Relaxed structures from a DFT study of Ga on Al's site at the I2 stacking fault on (0001) in AlN (P63mc)

They can include metastable forms and reference structures, such as a clean host or a free molecule. Learned potentials proposed many of the starting structures, and made any amorphous part.

A guest at one site (Al119GaN120), relaxed in r2SCAN:
240
Lattice="9.3213 -5.3817 0 0 10.7633 0 -1.5536 -0.8969 24.9637" pbc="T T T"
N 4.661 -2.69 1.865
N 7.769 -2.691 1.865
N 0.001 0 1.865
N 3.108 0 1.865
N 6.215 0 1.865
N 1.554 2.691 1.865
N 4.661 2.691 1.865
N 7.768 2.691 1.865
N 0.001 5.382 1.865
N 3.108 5.382 1.865
N 6.215 5.382 1.865
N 1.554 8.073 1.865
Al 6.215 -3.588 2.46
Al 1.554 -0.897 2.46
Al 4.661 -0.897 2.46
Al 7.769 -0.897 2.46
Al 0.001 1.794 2.46
Al 3.108 1.794 2.46
Al 6.215 1.794 2.46
Al 1.554 4.485 2.46
Al 4.661 4.485 2.46
Al 7.768 4.485 2.46
Al 0.001 7.176 2.46
Al 3.108 7.176 2.46
N 6.215 -3.588 4.355
N 1.554 -0.897 4.356
N 4.662 -0.897 4.356
N 7.769 -0.897 4.355
N 0.001 1.794 4.356
N 3.108 1.794 4.356
N 6.215 1.794 4.355
N 1.554 4.485 4.356
N 4.661 4.485 4.355
N 7.768 4.485 4.356
N 0.001 7.176 4.355
N 3.108 7.176 4.355
Al 4.662 -2.691 4.95
Al 7.768 -2.691 4.951
Al 0.001 0 4.951
Al 3.108 0 4.951
Al 6.215 0 4.95
Al 1.554 2.691 4.951
Al 4.661 2.691 4.951
Al 7.768 2.691 4.95
Al 0 5.382 4.95
Al 3.108 5.382 4.95
Al 6.214 5.382 4.95
Al 1.554 8.073 4.951
N 4.662 -2.692 6.846
N 7.769 -2.691 6.847
N 0 0 6.847
N 3.108 0 6.847
N 6.216 0 6.846
N 1.554 2.692 6.847
N 4.661 2.691 6.847
N 7.768 2.69 6.846
N 0 5.383 6.846
N 3.108 5.383 6.846
N 6.214 5.382 6.846
N 1.554 8.073 6.847
Al 6.215 -3.588 7.442
Al 1.554 -0.897 7.442
Al 4.664 -0.898 7.439
Al 7.769 -0.897 7.442
Al 0.001 1.794 7.441
Al 3.108 1.794 7.442
Al 6.215 1.794 7.442
Al 1.554 4.488 7.439
Al 4.661 4.485 7.442
Al 7.766 4.484 7.439
Al 0 7.176 7.442
Al 3.108 7.176 7.442
N 6.216 -3.589 9.339
N 1.554 -0.896 9.338
N 4.667 -0.9 9.334
N 7.771 -0.897 9.339
N 0.002 1.794 9.338
N 3.107 1.794 9.338
N 6.213 1.793 9.339
N 1.554 4.491 9.334
N 4.659 4.484 9.339
N 7.763 4.482 9.334
N 0 7.178 9.339
N 3.108 7.178 9.339
Al 4.664 -2.691 9.934
Al 7.77 -2.691 9.935
Al -0.005 -0.003 9.925
Al 3.113 -0.003 9.925
Al 6.217 -0.001 9.934
Al 1.554 2.697 9.925
Al 4.66 2.69 9.935
Al 7.766 2.69 9.934
Al 0.001 5.384 9.934
Al 3.107 5.384 9.934
Al 6.213 5.38 9.934
Al 1.554 8.074 9.935
N 4.666 -2.695 11.844
N 7.769 -2.691 11.845
N -0.042 -0.024 11.826
N 3.151 -0.024 11.826
N 6.221 -0.002 11.844
N 1.554 2.741 11.826
N 4.661 2.691 11.845
N 7.764 2.687 11.844
N 0 5.388 11.844
N 3.109 5.388 11.844
N 6.209 5.38 11.844
N 1.554 8.074 11.845
Ga 1.554 0.897 12.448
Al 7.758 -4.484 12.453
Al 3.113 -1.803 12.453
Al 6.216 -1.794 12.452
Al 4.672 0.898 12.453
Al 7.768 0.897 12.452
Al -0.005 3.597 12.453
Al 3.114 3.597 12.453
Al 6.214 3.588 12.452
Al 1.554 6.28 12.452
Al 4.661 6.279 12.452
Al -0.004 8.96 12.453
N 7.768 -4.483 14.361
N 3.107 -1.795 14.361
N 6.214 -1.793 14.361
N 1.554 0.897 14.413
N 4.662 0.898 14.361
N 7.769 0.897 14.361
N 0 3.588 14.361
N 3.109 3.588 14.361
N 6.216 3.589 14.361
N 1.554 6.278 14.361
N 4.661 6.279 14.361
N 0.001 8.969 14.361
Al 6.214 -3.587 14.969
Al 1.554 -0.903 14.976
Al 4.66 -0.896 14.968
Al 7.767 -0.896 14.969
Al -0.005 1.797 14.976
Al 3.113 1.797 14.976
Al 6.216 1.795 14.969
Al 1.554 4.484 14.968
Al 4.662 4.486 14.969
Al 7.77 4.486 14.968
Al 0.001 7.175 14.969
Al 3.108 7.175 14.969
N 6.214 -3.587 16.864
N 1.554 -0.9 16.87
N 4.661 -0.896 16.864
N 7.768 -0.896 16.864
N -0.003 1.796 16.87
N 3.111 1.796 16.87
N 6.215 1.794 16.864
N 1.554 4.484 16.864
N 4.662 4.485 16.864
N 7.769 4.485 16.864
N 0.001 7.175 16.864
N 3.108 7.175 16.864
Al 7.767 -4.485 17.462
Al 3.109 -1.795 17.462
Al 6.215 -1.793 17.459
Al 1.554 0.897 17.458
Al 4.663 0.897 17.462
Al 7.768 0.897 17.46
Al 0 3.589 17.462
Al 3.108 3.589 17.462
Al 6.215 3.588 17.459
Al 1.554 6.279 17.459
Al 4.661 6.279 17.46
Al 0 8.969 17.462
N 7.768 -4.485 19.357
N 3.109 -1.794 19.357
N 6.215 -1.794 19.356
N 1.554 0.897 19.355
N 4.662 0.897 19.357
N 7.768 0.897 19.356
N 0.001 3.589 19.357
N 3.108 3.589 19.357
N 6.215 3.588 19.355
N 1.554 6.279 19.356
N 4.661 6.279 19.356
N 0 8.969 19.357
Al 6.215 -3.587 19.951
Al 1.554 -0.897 19.95
Al 4.662 -0.897 19.952
Al 7.768 -0.896 19.951
Al 0.001 1.794 19.95
Al 3.108 1.794 19.95
Al 6.215 1.794 19.951
Al 1.554 4.485 19.952
Al 4.662 4.485 19.951
Al 7.768 4.485 19.952
Al 0.001 7.176 19.951
Al 3.108 7.176 19.951
N 6.215 -3.587 21.847
N 1.554 -0.897 21.846
N 4.662 -0.897 21.847
N 7.768 -0.897 21.847
N 0.001 1.794 21.846
N 3.108 1.794 21.846
N 6.215 1.794 21.847
N 1.554 4.485 21.847
N 4.662 4.485 21.847
N 7.768 4.485 21.847
N 0.001 7.176 21.847
N 3.108 7.176 21.847
Al 7.769 -4.484 22.442
Al 3.108 -1.794 22.442
Al 6.215 -1.794 22.442
Al 1.554 0.897 22.441
Al 4.661 0.897 22.442
Al 7.768 0.897 22.442
Al 0.001 3.588 22.442
Al 3.108 3.588 22.442
Al 6.215 3.588 22.442
Al 1.554 6.279 22.442
Al 4.661 6.279 22.442
Al 0.001 8.97 22.442
N 7.769 -4.484 24.338
N 3.108 -1.794 24.338
N 6.215 -1.794 24.338
N 1.554 0.897 24.338
N 4.661 0.897 24.338
N 7.768 0.897 24.338
N 0.001 3.588 24.338
N 3.108 3.588 24.338
N 6.215 3.588 24.338
N 1.554 6.279 24.338
N 4.661 6.279 24.338
N 0.001 8.97 24.338
Al 6.215 -3.588 24.933
Al 1.554 -0.897 24.933
Al 4.661 -0.897 24.933
Al 7.769 -0.897 24.933
Al 0.001 1.794 24.933
Al 3.108 1.794 24.933
Al 6.215 1.794 24.933
Al 1.554 4.485 24.933
Al 4.661 4.485 24.933
Al 7.769 4.485 24.933
Al 0.001 7.176 24.933
Al 3.108 7.176 24.933

A guest at one site (Al119GaN120), relaxed in r2SCAN:
240
Lattice="9.3213 -5.3817 0 0 10.7633 0 -1.5536 -0.8969 24.9637" pbc="T T T"
N 4.661 -2.691 1.864
N 7.768 -2.691 1.865
N 0 0 1.865
N 3.107 0 1.865
N 6.214 0 1.864
N 1.553 2.691 1.865
N 4.661 2.691 1.864
N 7.768 2.691 1.865
N 0 5.381 1.864
N 3.107 5.381 1.864
N 6.214 5.381 1.865
N 1.554 8.072 1.865
Al 6.214 -3.588 2.459
Al 1.554 -0.897 2.46
Al 4.661 -0.897 2.459
Al 7.768 -0.897 2.459
Al 0 1.794 2.46
Al 3.107 1.794 2.459
Al 6.214 1.794 2.459
Al 1.553 4.485 2.459
Al 4.66 4.484 2.459
Al 7.768 4.485 2.46
Al 0 7.175 2.459
Al 3.107 7.175 2.459
N 6.214 -3.588 4.354
N 1.554 -0.897 4.356
N 4.661 -0.898 4.354
N 7.768 -0.896 4.354
N 0 1.794 4.356
N 3.108 1.794 4.354
N 6.214 1.793 4.354
N 1.554 4.485 4.354
N 4.66 4.484 4.355
N 7.768 4.485 4.356
N 0 7.175 4.354
N 3.108 7.175 4.354
Al 7.767 -2.69 4.949
Al 3.109 0 4.949
Al 1.555 2.692 4.949
Al 7.768 2.689 4.949
Al 6.213 5.382 4.949
Al 1.554 8.071 4.949
Al 4.661 -2.691 4.951
Al 0 0 4.952
Al 6.214 0 4.95
Al 4.661 2.691 4.951
Al 0 5.381 4.951
Al 3.107 5.381 4.95
N 4.66 -2.691 6.847
N 7.765 -2.689 6.843
N 0 0 6.85
N 3.11 0.001 6.843
N 6.214 0 6.846
N 1.556 2.692 6.843
N 4.661 2.691 6.847
N 7.768 2.688 6.843
N 0 5.381 6.847
N 3.107 5.382 6.846
N 6.212 5.383 6.843
N 1.554 8.069 6.843
Al 6.214 -3.588 7.442
Al 1.558 -0.899 7.435
Al 4.662 -0.897 7.442
Al 7.767 -0.897 7.442
Al 0 1.798 7.435
Al 3.107 1.794 7.442
Al 6.214 1.793 7.442
Al 1.554 4.485 7.442
Al 4.66 4.485 7.442
Al 7.764 4.482 7.435
Al 0 7.175 7.442
Al 3.107 7.175 7.442
N 6.215 -3.588 9.34
N 1.593 -0.92 9.326
N 4.666 -0.898 9.339
N 7.766 -0.892 9.339
N 0 1.839 9.326
N 3.107 1.794 9.34
N 6.211 1.79 9.339
N 1.555 4.489 9.339
N 4.656 4.484 9.339
N 7.729 4.462 9.326
N 0 7.176 9.34
N 3.11 7.172 9.339
Al 4.661 -2.691 9.935
Al 7.762 -2.683 9.937
Ga 0 0 9.948
Al 3.117 0.001 9.937
Al 6.214 0 9.936
Al 1.56 2.698 9.937
Al 4.661 2.691 9.935
Al 7.764 2.682 9.937
Al 0 5.381 9.935
Al 3.107 5.382 9.936
Al 6.205 5.383 9.937
Al 1.557 8.063 9.937
N 4.659 -2.69 11.845
N 7.766 -2.691 11.847
N 3.108 0.001 11.847
N 6.214 0 11.846
N 1.555 2.69 11.847
N 4.662 2.691 11.845
N 7.769 2.689 11.847
N 0 5.38 11.845
N 3.107 5.382 11.846
N 6.214 5.383 11.847
N 1.552 8.071 11.847
N 0 0 11.907
Al 7.761 -4.481 12.466
Al 3.106 -1.793 12.453
Al 6.213 -1.794 12.454
Al 1.56 0.901 12.466
Al 4.662 0.898 12.454
Al 7.768 0.895 12.454
Al 0 3.586 12.453
Al 3.109 3.588 12.454
Al 6.215 3.588 12.453
Al 1.553 6.277 12.454
Al 4.659 6.28 12.454
Al 0 8.961 12.466
N 7.764 -4.483 14.372
N 3.106 -1.794 14.362
N 6.213 -1.794 14.363
N 1.557 0.899 14.372
N 4.661 0.898 14.363
N 7.768 0.896 14.363
N 0 3.587 14.362
N 3.108 3.588 14.363
N 6.215 3.588 14.362
N 1.553 6.277 14.363
N 4.66 6.279 14.363
N 0 8.965 14.372
Al 6.211 -3.586 14.973
Al 1.554 -0.897 14.972
Al 4.66 -0.896 14.969
Al 7.767 -0.898 14.969
Al 0 1.794 14.972
Al 3.11 1.795 14.973
Al 6.215 1.794 14.969
Al 1.554 4.484 14.969
Al 4.661 4.485 14.969
Al 7.768 4.484 14.972
Al 0 7.172 14.973
Al 3.106 7.176 14.969
N 6.213 -3.587 16.867
N 1.554 -0.897 16.867
N 4.66 -0.897 16.865
N 7.768 -0.898 16.865
N 0 1.794 16.867
N 3.108 1.794 16.867
N 6.215 1.794 16.865
N 1.554 4.484 16.865
N 4.661 4.485 16.865
N 7.767 4.484 16.867
N 0 7.174 16.867
N 3.107 7.175 16.865
Al 7.767 -4.485 17.46
Al 3.107 -1.794 17.461
Al 6.214 -1.794 17.461
Al 1.554 0.897 17.46
Al 4.661 0.897 17.461
Al 7.767 0.896 17.461
Al 0 3.588 17.461
Al 3.107 3.588 17.461
Al 6.214 3.587 17.461
Al 1.554 6.278 17.461
Al 4.66 6.278 17.461
Al 0 8.969 17.46
N 7.768 -4.485 19.356
N 3.107 -1.794 19.356
N 6.214 -1.794 19.356
N 1.554 0.897 19.356
N 4.661 0.897 19.356
N 7.767 0.896 19.356
N 0 3.588 19.356
N 3.107 3.588 19.356
N 6.214 3.587 19.356
N 1.554 6.278 19.356
N 4.66 6.278 19.356
N 0 8.969 19.356
Al 6.214 -3.588 19.951
Al 1.554 -0.897 19.951
Al 4.661 -0.897 19.951
Al 7.768 -0.897 19.951
Al 0 1.794 19.951
Al 3.107 1.794 19.951
Al 6.214 1.794 19.951
Al 1.554 4.484 19.951
Al 4.661 4.485 19.951
Al 7.768 4.484 19.951
Al 0 7.175 19.951
Al 3.107 7.175 19.951
N 6.214 -3.588 21.847
N 1.553 -0.897 21.847
N 4.661 -0.897 21.847
N 7.768 -0.897 21.847
N 0 1.794 21.847
N 3.107 1.794 21.847
N 6.214 1.794 21.847
N 1.554 4.484 21.847
N 4.661 4.485 21.847
N 7.768 4.484 21.847
N 0 7.175 21.847
N 3.107 7.175 21.847
Al 7.768 -4.485 22.442
Al 3.107 -1.794 22.442
Al 6.214 -1.794 22.442
Al 1.553 0.897 22.442
Al 4.661 0.897 22.442
Al 7.768 0.897 22.442
Al 0 3.587 22.442
Al 3.107 3.588 22.442
Al 6.214 3.588 22.442
Al 1.553 6.278 22.442
Al 4.661 6.278 22.442
Al 0 8.969 22.442
N 7.768 -4.485 24.337
N 3.107 -1.794 24.337
N 6.214 -1.794 24.337
N 1.553 0.897 24.337
N 4.661 0.897 24.337
N 7.768 0.897 24.338
N 0 3.587 24.337
N 3.107 3.588 24.337
N 6.214 3.588 24.338
N 1.553 6.278 24.337
N 4.661 6.278 24.338
N 0 8.969 24.337
Al 6.214 -3.588 24.932
Al 1.553 -0.897 24.932
Al 4.661 -0.897 24.932
Al 7.768 -0.897 24.932
Al 0 1.794 24.932
Al 3.107 1.794 24.932
Al 6.214 1.794 24.932
Al 1.554 4.484 24.932
Al 4.661 4.484 24.932
Al 7.768 4.485 24.933
Al 0 7.175 24.932
Al 3.107 7.175 24.932

A guest at one site (Al119GaN120), relaxed in r2SCAN:
240
Lattice="9.3213 -5.3817 0 0 10.7633 0 -1.5536 -0.8969 24.9637" pbc="T T T"
N 4.661 -2.691 1.866
N 7.768 -2.691 1.866
N 0.001 0 1.866
N 3.108 0 1.865
N 6.215 0 1.865
N 1.554 2.691 1.865
N 4.661 2.691 1.865
N 7.768 2.691 1.865
N 0.001 5.382 1.866
N 3.108 5.382 1.865
N 6.215 5.382 1.865
N 1.554 8.073 1.866
Al 6.215 -3.588 2.46
Al 1.554 -0.897 2.461
Al 4.661 -0.897 2.46
Al 7.768 -0.897 2.461
Al 0.001 1.794 2.46
Al 3.108 1.794 2.46
Al 6.215 1.794 2.46
Al 1.554 4.485 2.46
Al 4.661 4.485 2.46
Al 7.768 4.485 2.46
Al 0.001 7.176 2.46
Al 3.108 7.176 2.461
N 6.215 -3.588 4.356
N 1.554 -0.897 4.356
N 4.661 -0.897 4.356
N 7.768 -0.897 4.356
N 0.001 1.794 4.356
N 3.108 1.794 4.356
N 6.215 1.794 4.356
N 1.554 4.485 4.356
N 4.661 4.485 4.356
N 7.768 4.485 4.356
N 0.001 7.176 4.356
N 3.108 7.176 4.356
Al 4.661 -2.691 4.951
Al 7.768 -2.691 4.951
Al 0 0 4.951
Al 3.108 0 4.951
Al 6.215 0 4.951
Al 1.554 2.691 4.951
Al 4.661 2.691 4.951
Al 7.768 2.691 4.951
Al 0.001 5.382 4.951
Al 3.108 5.382 4.951
Al 6.215 5.382 4.951
Al 1.554 8.073 4.951
N 4.662 -2.691 6.847
N 7.768 -2.691 6.847
N 0 0 6.847
N 3.108 0 6.847
N 6.215 0 6.847
N 1.554 2.691 6.847
N 4.661 2.691 6.847
N 7.768 2.691 6.847
N 0.001 5.382 6.847
N 3.108 5.382 6.847
N 6.215 5.382 6.847
N 1.554 8.073 6.847
Al 6.215 -3.588 7.443
Al 1.554 -0.897 7.442
Al 4.661 -0.897 7.442
Al 7.769 -0.897 7.442
Al 0 1.794 7.442
Al 3.108 1.794 7.441
Al 6.215 1.794 7.442
Al 1.554 4.485 7.442
Al 4.661 4.485 7.442
Al 7.768 4.484 7.442
Al 0.001 7.176 7.443
Al 3.108 7.176 7.442
N 6.215 -3.588 9.339
N 1.554 -0.897 9.338
N 4.662 -0.897 9.338
N 7.77 -0.898 9.337
N 0.001 1.793 9.338
N 3.108 1.794 9.337
N 6.215 1.793 9.338
N 1.555 4.485 9.338
N 4.661 4.485 9.338
N 7.766 4.484 9.337
N 0.001 7.176 9.339
N 3.108 7.178 9.337
Al 4.661 -2.69 9.934
Al 7.769 -2.691 9.934
Al -0.002 -0.001 9.931
Al 3.108 0 9.932
Al 6.217 -0.001 9.931
Al 1.554 2.691 9.932
Al 4.661 2.691 9.932
Al 7.768 2.69 9.934
Al 0.002 5.381 9.934
Al 3.108 5.384 9.931
Al 6.214 5.381 9.934
Al 1.554 8.073 9.934
N 4.662 -2.689 11.844
N 7.77 -2.692 11.844
N -0.004 -0.003 11.837
N 3.108 0.001 11.841
N 6.22 -0.003 11.837
N 1.555 2.69 11.841
N 4.661 2.69 11.841
N 7.767 2.689 11.844
N 0.003 5.381 11.844
N 3.108 5.388 11.837
N 6.213 5.381 11.844
N 1.554 8.075 11.844
Al 1.549 0.894 12.44
Al 4.667 0.894 12.44
Al 3.108 3.594 12.44
Al 7.767 -4.486 12.45
Al 3.108 -1.792 12.452
Al 6.217 -1.795 12.45
Al 7.77 0.895 12.45
Al 0.002 3.587 12.452
Al 6.213 3.587 12.452
Al 1.555 6.281 12.45
Al 4.661 6.281 12.45
Al -0.002 8.969 12.45
N 1.511 0.872 14.34
N 4.704 0.872 14.34
N 3.108 3.637 14.34
N 7.763 -4.487 14.359
N 3.108 -1.792 14.361
N 6.22 -1.798 14.359
N 7.774 0.895 14.359
N 0.002 3.587 14.361
N 6.214 3.587 14.361
N 1.553 6.285 14.359
N 4.662 6.285 14.359
N -0.004 8.966 14.359
Al 6.215 -3.588 14.967
Al 1.549 -0.906 14.967
Al 4.667 -0.906 14.967
Al 7.77 -0.898 14.967
Al -0.01 1.793 14.967
Ga 3.108 1.794 14.96
Al 6.225 1.794 14.967
Al 1.549 4.494 14.967
Al 4.666 4.494 14.967
Al 7.767 4.484 14.967
Al 0.001 7.176 14.967
Al 3.108 7.177 14.967
N 6.215 -3.588 16.864
N 1.553 -0.897 16.863
N 4.662 -0.897 16.863
N 7.769 -0.897 16.864
N 0 1.793 16.863
N 3.108 1.794 16.912
N 6.215 1.793 16.863
N 1.555 4.485 16.863
N 4.661 4.485 16.863
N 7.768 4.484 16.864
N 0.001 7.176 16.864
N 3.108 7.176 16.864
Al 7.768 -4.485 17.459
Al 3.108 -1.793 17.459
Al 6.216 -1.794 17.459
Al 1.548 0.894 17.468
Al 4.667 0.894 17.468
Al 7.769 0.896 17.459
Al 0.002 3.587 17.459
Al 3.108 3.594 17.468
Al 6.214 3.587 17.459
Al 1.554 6.28 17.459
Al 4.661 6.28 17.459
Al 0 8.969 17.459
N 7.768 -4.485 19.355
N 3.108 -1.793 19.356
N 6.215 -1.794 19.355
N 1.551 0.895 19.362
N 4.664 0.895 19.362
N 7.769 0.897 19.355
N 0.001 3.588 19.356
N 3.108 3.591 19.362
N 6.214 3.588 19.356
N 1.554 6.279 19.355
N 4.661 6.279 19.355
N 0 8.969 19.355
Al 6.215 -3.588 19.951
Al 1.554 -0.898 19.953
Al 4.662 -0.898 19.953
Al 7.768 -0.897 19.951
Al -0.001 1.794 19.953
Al 3.108 1.794 19.95
Al 6.216 1.794 19.953
Al 1.553 4.486 19.953
Al 4.662 4.486 19.953
Al 7.768 4.485 19.951
Al 0.001 7.176 19.951
Al 3.108 7.176 19.951
N 6.215 -3.588 21.847
N 1.554 -0.898 21.849
N 4.661 -0.898 21.849
N 7.768 -0.897 21.847
N 0 1.794 21.849
N 3.108 1.794 21.847
N 6.216 1.794 21.849
N 1.553 4.485 21.849
N 4.662 4.485 21.849
N 7.768 4.485 21.847
N 0.001 7.176 21.847
N 3.108 7.175 21.847
Al 7.768 -4.485 22.443
Al 3.108 -1.794 22.443
Al 6.215 -1.794 22.443
Al 1.554 0.897 22.442
Al 4.661 0.897 22.442
Al 7.769 0.897 22.443
Al 0 3.588 22.443
Al 3.108 3.588 22.442
Al 6.215 3.588 22.443
Al 1.554 6.279 22.443
Al 4.661 6.279 22.443
Al 0 8.969 22.443
N 7.768 -4.485 24.338
N 3.108 -1.794 24.339
N 6.215 -1.794 24.338
N 1.554 0.897 24.338
N 4.661 0.897 24.338
N 7.769 0.897 24.339
N 0 3.588 24.339
N 3.108 3.588 24.338
N 6.215 3.588 24.339
N 1.554 6.279 24.338
N 4.661 6.279 24.339
N 0 8.969 24.339
Al 6.215 -3.588 24.934
Al 1.554 -0.897 24.933
Al 4.661 -0.897 24.933
Al 7.768 -0.897 24.934
Al 0.001 1.794 24.933
Al 3.108 1.794 24.933
Al 6.215 1.794 24.933
Al 1.554 4.485 24.933
Al 4.661 4.485 24.933
Al 7.768 4.485 24.934
Al 0.001 7.176 24.934
Al 3.108 7.176 24.934

A guest at one site (Al119GaN120), relaxed in r2SCAN:
240
Lattice="9.3213 -5.3817 0 0 10.7633 0 -1.5536 -0.8969 24.9637" pbc="T T T"
N 4.661 -2.692 1.863
N 7.767 -2.691 1.863
N 0 -0.001 1.862
N 3.107 -0.001 1.864
N 6.215 -0.001 1.862
N 1.554 2.69 1.864
N 4.661 2.69 1.864
N 7.769 2.691 1.863
N 0 5.381 1.863
N 3.107 5.382 1.862
N 6.215 5.381 1.863
N 1.554 8.071 1.863
Al 6.215 -3.588 2.458
Al 1.553 -0.899 2.457
Al 4.662 -0.899 2.457
Al 7.768 -0.898 2.459
Al -0.001 1.793 2.457
Al 3.107 1.793 2.459
Al 6.216 1.792 2.457
Al 1.554 4.486 2.457
Al 4.661 4.486 2.457
Al 7.768 4.484 2.459
Al 0 7.175 2.458
Al 3.107 7.175 2.459
N 6.215 -3.588 4.354
N 1.551 -0.899 4.351
N 4.664 -0.899 4.351
N 7.768 -0.898 4.356
N -0.003 1.792 4.351
N 3.107 1.793 4.357
N 6.217 1.792 4.351
N 1.554 4.487 4.351
N 4.661 4.487 4.351
N 7.768 4.484 4.356
N 0 7.175 4.354
N 3.107 7.175 4.356
Al 0.001 -0.001 4.95
Al 3.107 -0.005 4.942
Al 6.214 -0.001 4.95
Al 1.55 2.692 4.942
Al 4.665 2.692 4.942
Al 3.107 5.381 4.95
Al 4.662 -2.692 4.95
Al 7.767 -2.692 4.95
Al 7.769 2.69 4.95
Al 0 5.382 4.95
Al 6.215 5.382 4.95
Al 1.553 8.071 4.95
N 4.662 -2.697 6.847
N 7.763 -2.69 6.847
N 0.001 0 6.848
N 3.107 -0.046 6.831
N 6.213 0 6.848
N 1.515 2.713 6.831
N 4.7 2.713 6.831
N 7.773 2.691 6.847
N -0.003 5.385 6.847
N 3.107 5.38 6.848
N 6.218 5.385 6.847
N 1.552 8.067 6.847
Al 6.214 -3.588 7.444
Al 1.549 -0.906 7.445
Al 4.665 -0.905 7.445
Al 7.767 -0.897 7.443
Al -0.009 1.793 7.445
Al 6.223 1.793 7.445
Al 1.549 4.492 7.445
Al 4.666 4.492 7.445
Al 7.769 4.484 7.443
Al 0 7.175 7.444
Al 3.107 7.174 7.443
Ga 3.107 1.793 7.453
N 6.214 -3.588 9.342
N 1.555 -0.898 9.342
N 4.66 -0.898 9.342
N 7.767 -0.897 9.341
N 0 1.794 9.342
N 6.215 1.794 9.342
N 1.553 4.484 9.342
N 4.662 4.484 9.342
N 7.769 4.485 9.341
N 0 7.175 9.342
N 3.107 7.174 9.341
N 3.107 1.793 9.399
Al 4.661 -2.693 9.938
Al 7.767 -2.691 9.938
Al 0.001 0 9.937
Al 6.214 0 9.937
Al 7.769 2.691 9.938
Al -0.001 5.381 9.938
Al 3.107 5.38 9.937
Al 6.216 5.381 9.938
Al 1.554 8.07 9.938
Al 3.107 -0.009 9.95
Al 1.547 2.694 9.95
Al 4.668 2.694 9.95
N 4.661 -2.693 11.847
N 7.767 -2.691 11.847
N 0.001 0 11.847
N 6.214 0 11.847
N 7.769 2.691 11.847
N -0.001 5.381 11.847
N 3.107 5.38 11.847
N 6.216 5.381 11.847
N 1.554 8.071 11.847
N 3.107 -0.005 11.856
N 1.551 2.692 11.856
N 4.664 2.692 11.856
Al 7.769 -4.485 12.454
Al 3.107 -1.798 12.458
Al 6.214 -1.794 12.454
Al 1.554 0.896 12.458
Al 4.661 0.896 12.458
Al 7.767 0.897 12.454
Al -0.002 3.589 12.458
Al 3.107 3.587 12.458
Al 6.217 3.589 12.458
Al 1.554 6.277 12.454
Al 4.661 6.277 12.454
Al 0.001 8.969 12.454
N 7.768 -4.485 14.362
N 3.107 -1.796 14.365
N 6.214 -1.794 14.362
N 1.554 0.896 14.365
N 4.661 0.896 14.365
N 7.768 0.897 14.362
N -0.001 3.588 14.365
N 3.107 3.587 14.365
N 6.216 3.588 14.365
N 1.554 6.277 14.362
N 4.661 6.277 14.362
N 0.001 8.969 14.362
Al 6.215 -3.589 14.969
Al 1.554 -0.898 14.97
Al 4.661 -0.898 14.97
Al 7.767 -0.897 14.97
Al 0 1.794 14.97
Al 3.107 1.793 14.971
Al 6.215 1.794 14.97
Al 1.553 4.484 14.97
Al 4.661 4.484 14.97
Al 7.769 4.485 14.97
Al 0 7.175 14.969
Al 3.107 7.173 14.97
N 6.215 -3.588 16.864
N 1.554 -0.898 16.865
N 4.661 -0.898 16.865
N 7.768 -0.897 16.865
N 0 1.793 16.865
N 3.107 1.793 16.866
N 6.215 1.793 16.865
N 1.554 4.484 16.865
N 4.661 4.484 16.865
N 7.769 4.484 16.865
N 0 7.175 16.864
N 3.107 7.174 16.865
Al 7.768 -4.485 17.459
Al 3.107 -1.795 17.459
Al 6.214 -1.795 17.459
Al 1.554 0.896 17.46
Al 4.661 0.896 17.459
Al 7.768 0.896 17.459
Al 0 3.587 17.459
Al 3.107 3.587 17.459
Al 6.215 3.587 17.459
Al 1.554 6.278 17.459
Al 4.661 6.278 17.459
Al 0 8.969 17.459
N 7.768 -4.485 19.355
N 3.107 -1.795 19.355
N 6.215 -1.795 19.355
N 1.554 0.896 19.355
N 4.661 0.896 19.355
N 7.768 0.896 19.355
N 0 3.587 19.355
N 3.107 3.587 19.355
N 6.215 3.587 19.355
N 1.554 6.278 19.355
N 4.661 6.278 19.355
N 0 8.969 19.355
Al 4.661 -0.898 19.95
Al 7.768 -0.898 19.95
Al 3.107 1.793 19.95
Al 6.215 1.793 19.95
Al 1.554 4.484 19.95
Al 4.661 4.484 19.95
Al 7.768 4.484 19.95
Al 3.107 7.175 19.95
Al 6.215 -3.589 19.95
Al 1.554 -0.898 19.95
Al 0 1.793 19.95
Al 0 7.175 19.95
N 6.215 -3.589 21.845
N 1.554 -0.898 21.846
N 4.661 -0.898 21.846
N 7.768 -0.898 21.845
N 0 1.793 21.846
N 3.107 1.793 21.846
N 6.214 1.793 21.845
N 1.554 4.484 21.846
N 4.661 4.484 21.845
N 7.768 4.484 21.846
N 0 7.175 21.845
N 3.107 7.175 21.845
Al 7.768 -4.485 22.441
Al 3.107 -1.795 22.441
Al 6.215 -1.795 22.44
Al 1.554 0.896 22.441
Al 4.661 0.896 22.441
Al 7.768 0.896 22.44
Al 0 3.587 22.441
Al 3.107 3.587 22.441
Al 6.214 3.587 22.44
Al 1.554 6.278 22.44
Al 4.661 6.278 22.44
Al 0 8.969 22.441
N 7.768 -4.485 24.336
N 3.107 -1.795 24.336
N 6.215 -1.795 24.335
N 1.554 0.896 24.337
N 4.661 0.896 24.336
N 7.768 0.896 24.336
N 0 3.587 24.336
N 3.108 3.587 24.336
N 6.214 3.587 24.335
N 1.554 6.278 24.335
N 4.661 6.278 24.336
N 0 8.969 24.336
Al 6.214 -3.588 24.931
Al 1.554 -0.898 24.932
Al 4.661 -0.898 24.93
Al 7.768 -0.898 24.931
Al 0 1.793 24.932
Al 3.107 1.793 24.932
Al 6.215 1.793 24.931
Al 1.554 4.484 24.93
Al 4.661 4.484 24.931
Al 7.768 4.484 24.93
Al 0 7.174 24.931
Al 3.107 7.174 24.931
